Relaxed structures: amorphous SiO2/HfO2 with an oxide layer of 75% Sc and 25% Cs

Each slab has the added oxide between SiO2 below and HfO2 above. Learned potentials melted, quenched and relaxed it. DFT then relaxed only its middle, for up to 12 steps.

A slab (Cs2Hf24O106Sc6Si24), relaxed in r2SCAN:
162
Lattice="10.5 0 0 0 10.5 0 0 0 29" pbc="T T F"
O 10.183 8.895 5.127
O 0.717 1.18 5.35
O 9.416 6.224 5.398
O 10.373 3.712 5.476
O 7.665 4.291 5.748
O 4.187 0.811 5.845
Si 0.645 10.102 5.822
O 5.076 3.48 5.89
Si 9.2 7.764 5.893
O 7.568 8.087 5.947
O 2.51 2.918 6.027
O 2.205 9.547 5.978
Si 9.216 4.729 6.052
Si 0.905 2.618 6.153
O 4.89 8.663 6.3
Si 3.995 2.358 6.419
Si 6.223 4.49 6.496
O 5.842 6.102 6.457
Si 3.746 9.859 6.519
Si 6.169 7.696 6.756
O 10.27 10.38 7.155
O 9.73 7.758 7.428
O 9.373 4.705 7.682
O 0.59 2.769 7.773
O 4.166 2.169 8.039
O 6.368 3.982 8.024
O 3.679 10.112 8.139
Si 9.988 9.17 8.169
O 6.127 0.39 8.32
O 6.428 7.874 8.379
Si 10.389 3.931 8.695
Si 4.596 0.791 8.802
O 0.977 9.071 8.79
O 8.571 9.499 8.846
O 8.336 1.512 9.079
Si 7.488 0.137 9.182
O 0.991 5.005 9.175
Si 6.126 4.309 9.559
O 6.734 5.735 9.82
Si 6.779 7.319 9.916
O 9.736 3.383 10.079
O 4.59 4.245 10.067
O 4.37 1.072 10.347
O 2.012 7.182 10.282
Si 1.378 8.675 10.31
Si 8.43 2.481 10.351
O 7.068 3.334 10.441
O 8.266 7.543 10.512
Si 1.26 5.778 10.567
O 7.042 10.324 10.705
O 5.729 7.714 11.086
O 10.484 8.695 11.134
O 2.355 9.692 11.08
O 10.358 6.091 11.33
O 2.263 4.827 11.408
Si 3.832 4.453 11.5
Si 9.495 7.481 11.556
O 8.554 1.639 11.751
Si 4.527 1.527 11.891
Si 7.27 0.608 12.124
O 6.068 1.707 12.238
O 3.826 2.968 12.191
O 4.632 5.608 12.3
Si 5.073 7.2 12.511
Si 2.956 9.503 12.605
O 3.764 8.118 12.655
O 3.926 0.33 12.791
Cs 0.863 1.841 12.932
O 9.048 7.651 13.064
Cs 7.171 4.285 13.4
O 7.238 10.183 13.379
O 1.91 9.515 13.779
O 5.922 7.301 13.86
Si 9.387 7.6 14.679
O 0.2 6.725 14.984
Sc 6.027 10.341 15.025
O 6.002 1.815 15.072
O 0.054 3.415 15.199
O 8.245 6.515 15.239
O 9.195 8.998 15.415
Sc 2.387 9.318 15.759
Sc 9.8 5.127 15.89
Hf 6.371 6.912 15.892
O 4.258 9.997 15.941
O 4.98 5.634 16.125
O 8.607 1.113 16.169
O 1.174 0.221 16.29
O 7.989 4.212 16.269
O 6.679 8.904 16.433
Hf 7.116 2.372 16.52
Hf 0.234 2.023 16.602
Hf 8.605 9.715 17.223
O 1.749 2.818 17.601
O 2.64 8.602 17.703
O 6.377 0.823 17.765
O 10.215 8.627 17.831
O 9.73 3.313 17.949
O 9.891 5.844 17.929
O 6.659 6.273 17.952
O 6.422 3.508 18.13
Sc 4.723 4.997 18.1
O 2.802 5.798 18.115
Hf 4.661 10.227 18.091
O 9.967 0.664 18.167
O 2.923 0.602 18.254
Sc 1.139 4.614 18.542
Hf 8.118 4.692 18.466
Hf 1.178 9.978 18.489
O 8.01 8.608 18.982
O 4.101 3.472 19.187
O 4.847 8.572 19.159
Hf 2.882 7.294 19.414
Hf 9.964 7.381 19.451
Hf 2.759 2.175 19.562
Hf 6.488 7.456 19.616
Sc 6.476 2.024 19.675
Hf 9.781 2.095 19.695
O 4.723 6.167 19.939
O 1.199 8.533 19.875
O 4.742 0.837 19.964
O 1.069 3.333 20.011
O 8.197 3.422 19.96
O 1.086 6.101 19.996
O 8.214 6.159 20.02
O 1.081 0.773 20.083
O 8.133 0.876 20.085
O 2.904 1.999 21.695
O 6.403 1.996 21.695
O 9.91 2.001 21.697
O 2.902 7.248 21.694
O 6.407 7.245 21.691
O 9.914 7.25 21.694
O 2.9 4.721 21.892
O 6.403 4.718 21.888
O 9.904 4.721 21.888
O 2.905 9.971 21.895
O 6.404 9.968 21.889
O 9.906 9.971 21.894
Hf 1.155 0.586 22.181
Hf 4.653 0.584 22.18
Hf 8.153 0.583 22.18
Hf 1.153 5.838 22.178
Hf 4.651 5.833 22.174
Hf 8.152 5.833 22.176
Hf 2.9 3.248 23.28
Hf 6.401 3.247 23.28
Hf 9.903 3.25 23.281
Hf 2.904 8.497 23.28
Hf 6.404 8.495 23.278
Hf 9.907 8.499 23.282
O 4.655 7.2 23.647
O 8.155 7.202 23.647
O 1.154 1.956 23.653
O 4.652 1.951 23.653
O 8.149 1.952 23.652
O 1.15 4.399 23.707
O 4.652 4.393 23.701
O 8.152 4.394 23.703
O 1.154 7.204 23.654
O 1.156 9.647 23.71
O 4.656 9.641 23.705
O 8.152 9.643 23.706

A slab (Cs2Hf24O106Sc6Si24), relaxed in r2SCAN:
162
Lattice="10.5 0 0 0 10.5 0 0 0 29" pbc="T T F"
O 1.71 0.561 5.145
O 2.025 3.406 5.272
O 2.77 6.049 5.535
O 9.518 6.581 5.524
O 8.828 3.955 5.583
O 4.935 7.755 5.648
O 10.242 9.147 5.619
O 2.35 8.626 5.653
Si 1.447 2 5.866
O 10.325 1.927 5.988
Si 1.227 9.735 5.988
O 7.623 1.511 6.093
Si 3.375 7.465 6.103
Si 2.111 4.739 6.248
O 7.717 8.217 6.199
Si 9.323 7.994 6.307
Si 8.882 2.516 6.36
Si 9.522 5.212 6.367
Si 6.15 8.318 6.619
O 0.576 4.932 6.747
O 5.924 9.937 6.712
Si 6.875 0.625 7.259
O 2.175 1.933 7.323
O 3.033 4.495 7.544
O 1.116 10.161 7.578
O 8.635 5.38 7.735
O 3.365 7.484 7.728
O 9.944 7.774 7.813
O 8.842 2.826 7.958
O 5.944 7.46 7.999
O 8.086 10.448 8.105
O 5.98 1.523 8.252
Si 1.67 0.915 8.475
Si 8.258 4.146 8.71
Si 4.543 7.228 8.818
O 6.67 3.954 8.933
Si 3.411 4.419 9.11
Si 10.432 8.213 9.295
O 2.766 0.076 9.384
Si 5.817 2.648 9.397
O 4.286 3.101 9.416
O 4.293 5.757 9.467
O 0.951 1.882 9.588
O 1.53 8.192 9.556
O 9.941 9.707 9.717
Si 8.49 10.401 9.666
O 4.244 8.396 9.874
O 2.137 4.213 10.097
O 8.902 4.474 10.117
Si 2.788 9.108 10.087
O 8.617 1.388 10.312
O 9.671 7.221 10.33
O 7.367 9.556 10.506
Si 1.424 2.893 10.811
O 6.236 2.128 10.888
Si 7.684 1.805 11.592
O 0.205 3.594 11.682
Si 9.247 4.264 11.656
O 2.715 9.115 11.693
Si 9.598 7.256 11.949
O 2.22 2.224 12.013
Si 7.335 9.475 12.157
O 8.214 3.177 12.301
O 9.22 5.713 12.415
O 0.602 7.598 12.454
O 8.456 8.295 12.493
O 7.768 0.516 12.561
Si 1.598 8.857 12.847
O 5.966 9.198 12.941
O 0.83 10.215 13.031
Cs 2.538 5.191 13.417
Sc 1.389 1.467 13.74
O 2.511 8.357 14.125
Hf 4.781 10.354 14.257
O 3.173 1.027 14.541
O 5.966 1.31 14.482
O 9.968 1.056 14.733
O 10.218 8.524 14.964
Cs 7.456 7.28 15.308
O 1.367 2.829 15.416
Si 9.95 10.076 15.446
Hf 1.528 8.079 15.844
O 1.358 6.189 16.044
O 4.821 9.649 16.021
Sc 6.582 2.184 16.089
O 8.511 10.096 16.21
O 0.937 10.155 16.244
Sc 3.11 2.273 16.27
Sc 10.015 2.441 16.296
O 8.177 3.328 16.332
O 4.973 3.327 16.48
O 2.673 8.678 17.613
O 3.045 0.879 17.849
O 6.436 0.912 17.772
Sc 1.24 5.114 17.812
O 10.056 1.073 17.943
O 2.779 3.543 17.868
O 10.271 3.666 17.91
O 6.466 5.699 17.876
O 3.222 6.063 17.882
O 9.82 6.186 17.853
O 6.548 8.736 17.922
Hf 4.767 9.849 18.045
Hf 4.642 4.702 18.114
Sc 8.422 4.746 18.087
O 10.019 8.896 18.077
Hf 8.225 9.879 18.237
Hf 1.202 10.024 18.321
O 8.101 3.155 19.348
O 4.861 3.166 19.433
Hf 6.513 7.176 19.414
Hf 2.935 7.306 19.45
O 4.66 8.384 19.443
Hf 2.921 2.199 19.511
Hf 10.077 2.324 19.53
Hf 9.979 7.334 19.475
Hf 6.494 1.93 19.562
O 8.201 8.384 19.698
O 1.246 5.98 19.759
O 1.3 8.525 19.758
O 4.804 0.582 19.861
O 8.169 0.618 19.895
O 1.289 0.746 19.914
O 4.779 5.861 19.924
O 8.227 5.877 19.905
O 1.291 3.224 19.952
O 2.996 1.763 21.573
O 6.497 1.77 21.578
O 9.99 1.767 21.567
O 3.005 7.011 21.568
O 6.512 7.018 21.572
O 9.995 7.013 21.563
O 3.002 4.484 21.769
O 6.501 4.491 21.775
O 10 4.485 21.765
O 3.003 9.736 21.76
O 6.502 9.74 21.767
O 9.998 9.739 21.757
Hf 1.249 0.351 22.046
Hf 4.752 0.354 22.059
Hf 8.249 0.358 22.052
Hf 1.251 5.598 22.05
Hf 4.752 5.602 22.057
Hf 8.254 5.606 22.054
Hf 10.001 8.267 23.147
Hf 2.997 3.013 23.16
Hf 6.498 3.02 23.165
Hf 9.997 3.014 23.157
Hf 3.003 8.265 23.151
Hf 6.507 8.268 23.157
O 1.242 1.717 23.521
O 4.744 1.72 23.534
O 8.25 1.725 23.53
O 1.251 6.97 23.516
O 4.757 6.971 23.527
O 8.261 6.974 23.529
O 1.248 4.161 23.584
O 4.746 4.163 23.589
O 8.251 4.168 23.585
O 1.252 9.412 23.571
O 4.752 9.412 23.581
O 8.254 9.418 23.579

A slab (Cs2Hf24O106Sc6Si24), relaxed in r2SCAN:
162
Lattice="10.5 0 0 0 10.5 0 0 0 29" pbc="T T F"
O 8.546 9.016 5.078
O 9.991 1.163 5.275
O 8.214 6.169 5.308
O 1.482 3.083 5.704
O 9.409 3.753 5.721
Si 7.879 7.685 5.842
Si 9.007 10.452 5.83
O 6.736 4.058 5.904
O 7.59 0.715 6.047
O 2.165 5.665 5.987
O 6.249 7.796 5.997
Si 10.462 2.546 6.064
Si 8.198 4.75 6.151
O 4.088 3.887 6.324
O 3.49 7.952 6.291
Si 2.477 4.132 6.472
O 5.176 10.099 6.513
Si 4.969 8.501 6.735
Si 2.273 7.023 6.885
O 0.841 7.789 6.934
Si 5.566 3.624 6.952
Si 6.334 0.602 7.065
O 9.816 9.944 7.155
O 5.664 2.043 7.265
O 8.616 7.689 7.279
O 10.492 2.224 7.647
Si 10.016 8.405 7.656
O 8.33 4.993 7.768
O 2.137 4.033 8.056
O 4.992 8.235 8.324
O 6.987 0.029 8.43
O 5.89 4.426 8.351
O 2.608 6.528 8.41
Si 7.31 4.896 9.032
Si 0.043 1.569 9.099
Si 2.421 5.146 9.173
O 10.124 8.136 9.219
O 0.905 0.224 9.29
O 9.014 1.34 9.537
O 2.773 9.099 9.735
Si 7.718 0.442 9.816
Si 4.301 8.506 9.835
O 3.743 4.656 9.912
O 7.148 6.26 9.909
O 0.775 2.591 10.092
O 8.115 3.907 10.058
O 1.225 5.167 10.282
Si 1.7 10.023 10.544
O 5.266 9.455 10.635
O 8.32 9.594 10.584
Si 9.621 8.61 10.659
O 6.742 1.024 10.933
O 4.086 7.238 10.904
Si 1.032 3.764 11.109
O 5.135 2.953 11.25
Si 3.982 4.055 11.379
Si 7.611 6.553 11.45
O 0.471 9.171 11.35
O 8.998 7.404 11.54
Si 8.574 3.857 11.639
O 2.283 0.46 11.674
O 2.466 3.559 11.918
O 10.18 3.922 11.972
O 6.382 7.316 12.188
Sc 6.347 9.848 12.204
Si 6.261 2.312 12.264
O 7.92 2.557 12.261
O 7.936 5.208 12.26
Si 4.781 6.813 12.323
O 4.549 5.196 12.351
O 5.465 1.062 12.919
Sc 3.446 0.874 13.252
Cs 1.353 6.68 13.406
O 6.074 3.346 13.591
O 4.3 7.207 13.776
O 4.118 9.761 13.967
O 7.061 9.931 14.023
O 8.57 3.553 14.747
Cs 9.769 10.332 14.703
Si 6.988 3.428 14.929
O 3.846 1.684 15.011
Hf 5.536 10.463 15.176
O 0.783 5.018 15.649
O 6.593 1.993 15.715
Sc 4.723 6.756 15.7
O 6.338 4.709 15.757
O 3.515 5.136 15.818
O 5.824 8.537 15.945
O 0.515 2.021 16.048
Sc 4.345 3.331 15.954
Hf 10.013 3.628 16.131
O 5.417 0.172 17.31
Hf 1.955 5.227 17.282
O 3.05 7.116 17.387
O 0.309 9.999 17.428
O 2.92 3.213 17.476
O 8.281 3.304 17.521
O 5.603 6.604 17.562
O 8.086 6.835 17.567
O 7.94 10.29 17.561
Sc 1.532 1.325 17.683
O 5.57 3.324 17.693
Hf 6.814 8.542 17.72
O 2.815 10.21 17.663
Hf 6.815 1.559 17.886
O 0.543 6.727 17.894
Hf 6.842 5.042 17.954
O 0.303 4.074 18.053
Hf 1.534 8.562 18.119
O 0.11 1.522 19.096
Hf 4.254 6.81 19.132
Hf 9.41 6.97 19.13
O 5.37 8.636 19.113
Sc 9.478 10.264 19.051
Hf 4.206 10.395 19.077
Hf 9.475 3.136 19.226
Hf 4.146 3.272 19.171
O 5.413 1.551 19.402
O 2.874 5.139 19.382
O 5.476 5.064 19.472
O 8.34 5.074 19.527
O 8.088 8.51 19.533
O 2.876 1.584 19.57
O 8.07 1.623 19.558
O 2.899 8.505 19.643
O 0.13 8.589 19.55
O 4.022 3.318 21.244
O 4.024 6.817 21.242
O 9.275 6.815 21.25
O 4.023 10.314 21.242
O 9.272 3.319 21.251
O 9.275 10.316 21.251
O 1.494 3.321 21.439
O 6.747 3.322 21.442
O 1.497 6.82 21.441
O 6.748 6.822 21.444
O 1.496 10.321 21.442
O 6.748 10.323 21.442
Hf 2.61 1.572 21.727
Hf 7.862 1.572 21.734
Hf 2.611 5.071 21.727
Hf 7.862 5.072 21.736
Hf 2.612 8.571 21.727
Hf 7.863 8.572 21.735
Hf 0.027 3.32 22.833
Hf 5.275 3.321 22.828
Hf 0.027 6.82 22.833
Hf 5.275 6.821 22.829
Hf 0.027 10.32 22.834
Hf 5.275 10.32 22.827
O 3.98 1.569 23.197
O 9.232 1.572 23.207
O 3.982 5.072 23.199
O 9.233 5.072 23.209
O 3.982 8.569 23.2
O 9.234 8.568 23.208
O 1.173 1.572 23.255
O 6.421 1.571 23.255
O 1.175 5.07 23.253
O 6.422 5.071 23.256
O 1.174 8.572 23.254
O 6.422 8.573 23.255

A slab (Cs2Hf24O106Sc6Si24), relaxed in r2SCAN:
162
Lattice="10.5 0 0 0 10.5 0 0 0 29" pbc="T T F"
O 1.194 2.421 5.139
O 9.444 0.815 5.498
O 1.853 4.984 5.521
O 3.773 2.955 5.564
O 1.628 7.661 5.616
O 3.962 6.274 5.843
O 5.391 8.342 5.772
O 7.312 9.922 5.797
O 5.031 0.62 5.912
Si 2.246 3.444 5.856
O 1.341 10.381 5.917
Si 0.433 1.247 5.96
O 9.752 8.802 6.087
Si 2.404 6.354 6.211
O 6.418 5.698 6.343
Si 8.786 10.09 6.35
Si 0.856 8.887 6.355
Si 5.823 9.786 6.386
Si 4.861 2.137 6.471
O 6.269 3.005 6.483
Si 5.295 6.881 6.486
Si 6.443 4.4 7.336
O 0.125 1.775 7.464
O 2.088 3.343 7.455
O 2.34 6.485 7.84
O 4.353 1.982 8.022
O 1.108 8.76 7.952
O 5.719 9.681 8.015
O 8.699 10.322 7.965
O 5.27 7.155 8.088
O 5.158 4.375 8.331
Si 0.986 2.712 8.444
O 7.704 4.504 8.367
Si 1.553 7.498 8.854
Si 5.941 8.342 8.944
O 0.121 3.906 9.091
Si 4.687 3.077 9.163
O 7.562 8.406 9.317
Si 8.973 4.087 9.41
Si 8.352 9.863 9.495
O 0.421 6.649 9.644
O 1.575 1.988 9.761
O 2.463 8.23 9.985
O 7.277 0.396 10.102
O 5.886 2.607 10.098
O 8.492 2.713 10.132
O 3.543 3.552 10.184
O 5.197 8.361 10.351
O 9.139 5.272 10.473
O 9.591 9.925 10.59
Si 7.205 1.886 10.719
Si 2.184 3.016 10.868
Si 0.166 5.742 11.069
O 1.237 4.295 11.221
Cs 6.372 5.625 11.475
Si 2.182 8.133 11.578
O 4.725 0.125 11.773
O 1.518 6.683 11.816
Si 4.989 9.069 11.802
O 1.049 9.159 12.145
O 2.558 2.188 12.218
Si 10.176 10.029 12.15
O 6.963 1.92 12.289
O 3.6 8.351 12.359
O 6.361 8.672 12.624
O 10.137 5.565 12.661
O 0.223 0.962 12.794
O 3.599 5.424 12.816
Sc 5.063 1.678 12.895
O 8.953 9.419 13.095
Sc 1.69 5.107 13.174
Si 1.513 1.788 13.508
Si 7.647 8.562 13.628
O 5.182 3.639 13.776
O 8.057 7.004 13.886
O 1.175 3.283 14.076
Si 4.406 5.051 14.135
O 2.385 1.018 14.597
Sc 9.618 5.797 14.637
O 5.386 6.236 14.62
O 5.301 1.06 14.751
O 1.044 6.002 14.866
O 7.075 8.895 15.144
O 3.367 4.668 15.339
Sc 5.803 2.883 15.544
Cs 2.796 8.23 15.457
O 7.138 4.52 15.759
Hf 6.982 6.626 15.824
O 9.995 4.125 15.913
O 7.506 1.767 15.996
Hf 1.532 4.398 16.109
Sc 6.342 10.496 16.186
O 8.906 6.482 16.499
Sc 3.027 1.107 16.604
Hf 8.409 3.373 16.811
O 4.597 2.583 17.058
O 4.442 10.128 17.08
O 1.487 10.427 17.057
O 1.706 2.726 17.199
O 6.064 6.488 17.538
O 1.449 5.727 17.678
O 9.664 2.245 18.045
O 6.685 9.548 18.005
Hf 10.471 0.324 18.108
O 9.47 9.201 18.11
O 6.94 2.573 18.377
O 8.46 4.631 18.662
Hf 10.061 6.022 18.67
O 3.263 1.41 18.914
Hf 4.957 2.596 19.04
O 3.563 7.775 18.989
Hf 4.804 9.464 18.961
Hf 1.802 2.719 19.184
Hf 6.849 6.016 19.219
O 3.244 4.152 19.338
Hf 2.571 6.182 19.439
O 8.53 7.155 19.358
Hf 8.021 9.157 19.432
Hf 8.424 2.478 19.649
O 8.475 0.593 19.746
O 0.519 4.37 19.745
O 0.816 7.24 19.712
O 5.577 0.71 19.803
O 0.776 0.961 19.792
O 5.895 4.344 19.835
O 6.125 7.912 19.831
O 4.429 2.511 21.398
O 9.679 2.512 21.396
O 4.427 6.014 21.397
O 9.677 6.014 21.395
O 4.427 9.511 21.395
O 9.678 9.514 21.395
O 1.707 2.505 21.593
O 6.956 2.506 21.593
O 1.706 6.003 21.592
O 6.957 6.004 21.595
O 1.706 9.505 21.592
O 6.956 9.505 21.592
Hf 0.593 0.755 21.881
Hf 5.843 0.754 21.88
Hf 0.594 4.255 21.881
Hf 5.843 4.256 21.882
Hf 0.594 7.755 21.879
Hf 5.843 7.755 21.881
Hf 3.179 2.504 22.983
Hf 8.43 2.505 22.982
Hf 3.178 6.004 22.982
Hf 8.43 6.005 22.98
Hf 3.179 9.503 22.98
Hf 8.429 9.505 22.981
O 2.034 0.754 23.407
O 4.475 0.756 23.353
O 7.284 0.755 23.405
O 9.725 0.76 23.354
O 2.033 4.254 23.407
O 4.474 4.259 23.353
O 7.284 4.255 23.409
O 9.725 4.26 23.351
O 2.034 7.753 23.405
O 4.474 7.759 23.354
O 7.285 7.755 23.406
O 9.725 7.76 23.351

A slab (Cs2Hf24O106Sc6Si24), relaxed in r2SCAN:
162
Lattice="10.5 0 0 0 10.5 0 0 0 29" pbc="T T F"
O 4.05 3.231 5.257
O 6.595 4.036 5.33
O 1.349 4.02 5.509
O 7.47 6.649 5.52
O 6.12 1.372 5.666
O 3.249 5.728 5.74
O 5.039 7.69 5.675
Si 5.555 2.891 5.842
O 9.084 4.483 5.928
O 6.96 9.418 5.877
Si 2.902 4.169 5.989
Si 7.578 5.099 6.094
Si 6.583 7.89 6.156
O 8.576 0.774 6.348
Si 0.034 3.964 6.494
Si 3.808 7.034 6.504
Si 7.029 0.372 6.603
O 2.605 8.134 6.614
O 0.534 10.145 6.846
O 0.008 2.388 6.882
Si 9.966 0.881 7.158
O 5.448 2.96 7.448
Si 1.488 8.949 7.499
O 2.979 3.756 7.581
O 6.995 5.216 7.629
O 0.316 5.029 7.685
O 6.71 7.757 7.781
O 4.504 6.445 7.878
O 0.514 7.755 8.055
O 6.599 0.377 8.227
Si 6.077 6.374 8.348
Si 4.164 3.02 8.405
O 2.411 9.719 8.585
O 9.461 0.794 8.688
Si 0.559 6.25 8.696
O 3.743 1.508 8.813
Si 2.541 0.591 9.43
O 1.287 1.634 9.415
O 1.962 6.173 9.549
O 4.458 3.915 9.7
O 9.846 5.935 9.736
O 8.207 9.216 9.742
Si 6.888 10.187 9.675
Si 10.239 1.641 9.907
O 6.147 5.92 9.903
O 5.526 9.615 10.347
O 6.908 3.193 10.362
O 9.955 3.194 10.399
Si 5.857 4.381 10.401
O 2.553 0.028 10.94
Si 9.893 4.804 10.933
O 7.539 0.55 11.03
O 10.053 0.543 11.101
Si 8.85 9.913 11.118
Si 2.004 6.289 11.184
O 1.727 7.865 11.55
O 0.854 5.202 11.656
O 8.739 5.182 11.949
O 3.348 5.791 11.948
O 5.497 4.353 12.004
Si 5.231 9.796 11.984
Sc 6.594 2.242 12.129
Si 2.322 9.332 12.064
O 9.136 8.785 12.166
O 5.174 0.874 12.324
O 3.879 8.996 12.396
Cs 2.1 2.542 12.678
O 6.359 8.953 12.818
Sc 8.838 6.956 12.944
Si 4.563 5.295 12.95
O 1.523 9.946 13.287
O 5.4 6.57 13.447
O 6.913 2.91 13.933
Si 6.077 7.931 14.083
O 4.061 4.379 14.172
O 10.16 6.85 14.298
O 7.564 7.44 14.588
Cs 2.464 6.944 14.746
O 9.074 4.162 15.046
O 5.114 8.609 15.146
Sc 0.748 10.411 15.135
O 0.798 1.887 15.243
Si 7.738 3.294 15.257
O 9.585 9.454 15.473
Sc 4.731 3.387 15.803
Hf 9.391 7.64 15.882
O 5.061 1.468 15.954
O 2.214 9.388 16.01
O 8.187 1.972 16.087
Sc 4.185 10.109 16.126
O 1.247 4.797 16.228
Hf 10.464 3.299 16.285
O 6.614 4.117 16.265
Sc 6.814 1.061 17.241
O 0.293 7.524 17.397
O 3.756 3.823 17.544
O 5.711 9.823 17.482
O 8.928 3.956 17.721
O 8.322 7.011 17.667
O 0.485 0.05 17.922
O 2.882 6.94 17.944
O 3.289 10.389 17.938
Hf 2.067 5.012 18.009
Hf 7.282 5.155 18.05
O 8.137 10.202 17.991
Hf 1.774 8.994 18.078
O 0.887 3.169 18.229
O 5.844 6.735 18.159
Hf 6.974 8.521 18.394
O 5.725 1.63 18.88
O 6.166 4.278 19.301
Hf 9.893 7.051 19.302
Hf 9.644 10.383 19.313
Hf 4.555 0.004 19.413
Hf 4.51 3.262 19.408
Hf 9.879 3.634 19.442
O 0.616 5.436 19.396
Hf 4.288 7.049 19.418
O 0.468 8.697 19.69
O 9.021 1.777 19.798
O 3.421 5.135 19.831
O 8.544 5.337 19.825
O 3.15 8.729 19.848
O 5.656 8.723 19.824
O 8.435 8.577 19.872
O 3.372 1.664 19.975
O 4.465 3.457 21.547
O 9.715 3.458 21.542
O 4.463 6.955 21.54
O 9.712 6.956 21.535
O 4.468 10.46 21.546
O 9.717 10.461 21.539
O 1.935 3.458 21.741
O 7.184 3.455 21.739
O 1.932 6.958 21.73
O 7.183 6.957 21.729
O 1.938 10.46 21.74
O 7.185 10.456 21.737
Hf 3.052 1.709 22.031
Hf 8.301 1.706 22.024
Hf 3.049 5.209 22.024
Hf 8.299 5.207 22.018
Hf 3.049 8.707 22.022
Hf 8.299 8.706 22.016
Hf 0.46 3.457 23.13
Hf 5.713 3.455 23.132
Hf 0.46 6.957 23.122
Hf 5.712 6.954 23.125
Hf 0.463 10.456 23.127
Hf 5.713 10.454 23.131
O 4.415 1.71 23.51
O 9.663 1.709 23.502
O 1.605 5.21 23.548
O 4.413 5.21 23.502
O 6.857 5.208 23.546
O 9.662 5.212 23.497
O 1.607 8.704 23.547
O 4.415 8.705 23.497
O 6.858 8.702 23.547
O 9.664 8.708 23.492
O 1.606 1.708 23.554
O 6.858 1.704 23.55

A slab (Cs2Hf24O106Sc6Si24), relaxed in r2SCAN:
162
Lattice="10.5 0 0 0 10.5 0 0 0 29" pbc="T T F"
O 5.556 5.339 5.22
O 2.915 6.08 5.247
O 4.749 7.971 5.341
O 3.831 10.454 5.26
O 6.627 9.704 5.363
O 1.243 9.675 5.494
Si 4.431 6.442 5.726
O 7.293 3.114 5.772
O 9.223 9.119 5.762
Si 5.069 9.499 5.799
O 1.045 4.351 5.881
O 0.517 7.113 5.879
Si 2.395 0.167 6.058
O 1.891 1.73 6.112
Si 1.555 5.878 6.136
O 9.864 2.401 6.184
Si 6.113 4.17 6.218
Si 0.204 8.68 6.271
Si 7.862 9.688 6.44
Si 0.844 2.901 6.617
Si 8.362 2.306 6.75
O 4.822 3.277 6.691
O 8.015 0.734 6.929
O 4.457 6.346 7.34
O 5.171 9.845 7.398
O 2.683 10.059 7.544
O 6.718 4.893 7.557
O 1.917 5.953 7.718
O 7.599 8.615 7.655
O 0.293 8.938 7.878
O 8.348 3.036 8.22
O 0.941 3.118 8.23
Si 4.509 2.993 8.27
Si 3.371 5.82 8.402
Si 4.021 10.445 8.38
O 3.85 1.557 8.469
Si 7.117 3.914 8.801
O 3.652 4.265 8.82
O 5.893 2.922 9.119
O 0.529 0.623 9.249
Si 7.481 9.138 9.191
Si 0.035 9.575 9.333
Si 0.733 2.19 9.634
O 4.237 9.521 9.639
O 6.662 10.496 9.561
O 8.975 9.461 9.736
O 3.615 6.67 9.756
O 6.87 7.794 9.875
O 7.253 4.981 9.994
O 2.094 2.321 10.595
O 9.921 2.537 10.581
O 0.706 8.787 10.629
Si 7.11 6.424 10.755
Sc 4.613 8.066 10.893
Si 6.122 0.547 11.036
O 4.72 1.497 11.111
O 2.62 10.354 11.148
Si 3.133 1.335 11.435
O 7.368 1.618 11.407
O 8.589 6.5 11.453
O 5.857 6.585 11.725
Si 8.768 2.389 11.757
Si 1.769 9.161 11.788
Cs 4.05 4.492 11.863
O 5.853 9.74 11.912
O 8.434 3.919 12.25
O 2.778 8.013 12.367
Si 9.071 5.397 12.546
O 0.2 5.327 12.591
O 2.898 1.48 13.066
O 9.344 1.634 13.078
O 1.191 9.819 13.228
Cs 8.267 8.977 13.431
O 8.534 5.922 13.976
Si 2.1 0.473 14.086
Si 0.8 5.35 14.122
O 2.337 4.801 14.299
Sc 2.39 8.056 14.446
O 5.609 5.023 14.499
O 0.803 6.893 14.629
O 1.125 1.468 14.897
O 0.046 4.085 14.884
Hf 9.609 1.975 14.995
O 2.933 10.008 15.078
Sc 7.354 4.939 15.16
Sc 4.014 5.091 15.487
O 9.06 0.281 15.788
O 8.178 3.19 15.765
Sc 1.711 3.286 15.789
O 3.459 7.082 15.809
O 3.687 3.151 15.974
O 0.093 2.479 17.14
O 7.535 5.454 17.203
O 2.142 4.616 17.316
O 7.718 8.634 17.431
O 10.238 8.55 17.534
O 5.082 8.786 17.454
Sc 4.007 0.058 17.598
O 5.228 1.747 17.643
O 4.703 5.302 17.566
O 10.054 5.326 17.607
Hf 8.831 3.626 17.686
Hf 8.922 10.246 17.681
Hf 3.724 7.318 17.773
O 2.56 1.482 17.946
Hf 8.869 6.977 17.939
O 8.259 1.672 17.996
Hf 3.701 3.269 18.02
O 2.606 9.115 18.055
Hf 0.911 1.936 18.992
Hf 1.047 5.133 18.986
Hf 6.189 5.297 19.006
O 2.145 6.839 18.986
Hf 6.539 1.697 19.12
O 7.402 3.671 19.128
Hf 1 8.591 19.064
Hf 6.322 8.751 19.06
O 10.495 0.034 19.27
O 7.45 6.939 19.348
O 7.538 10.339 19.319
O 2.197 3.469 19.492
O 10.116 3.503 19.496
O 4.918 7.064 19.495
O 4.957 10.454 19.506
O 4.986 3.556 19.569
O 10.164 6.987 19.561
O 0.845 1.751 21.177
O 6.095 1.751 21.174
O 0.846 5.251 21.179
O 6.096 5.252 21.176
O 0.849 8.745 21.181
O 6.097 8.748 21.177
O 8.818 1.75 21.369
O 3.569 1.759 21.37
O 3.567 5.261 21.372
O 8.819 5.254 21.372
O 3.569 8.756 21.372
O 8.82 8.75 21.372
Hf 4.684 0.007 21.658
Hf 9.934 0.001 21.659
Hf 4.683 3.509 21.658
Hf 9.934 3.502 21.659
Hf 4.686 7.008 21.661
Hf 9.938 7.002 21.664
Hf 7.346 1.75 22.759
Hf 2.098 1.757 22.76
Hf 2.098 5.257 22.764
Hf 7.349 5.251 22.761
Hf 2.101 8.755 22.765
Hf 7.349 8.75 22.761
O 0.803 0.007 23.134
O 6.051 0.005 23.133
O 0.802 3.507 23.134
O 6.052 3.505 23.133
O 0.807 7.002 23.14
O 6.057 7.002 23.135
O 3.244 0.008 23.183
O 8.494 0.001 23.183
O 3.245 3.508 23.184
O 8.493 3.499 23.182
O 3.25 7.009 23.191
O 8.498 7.002 23.189
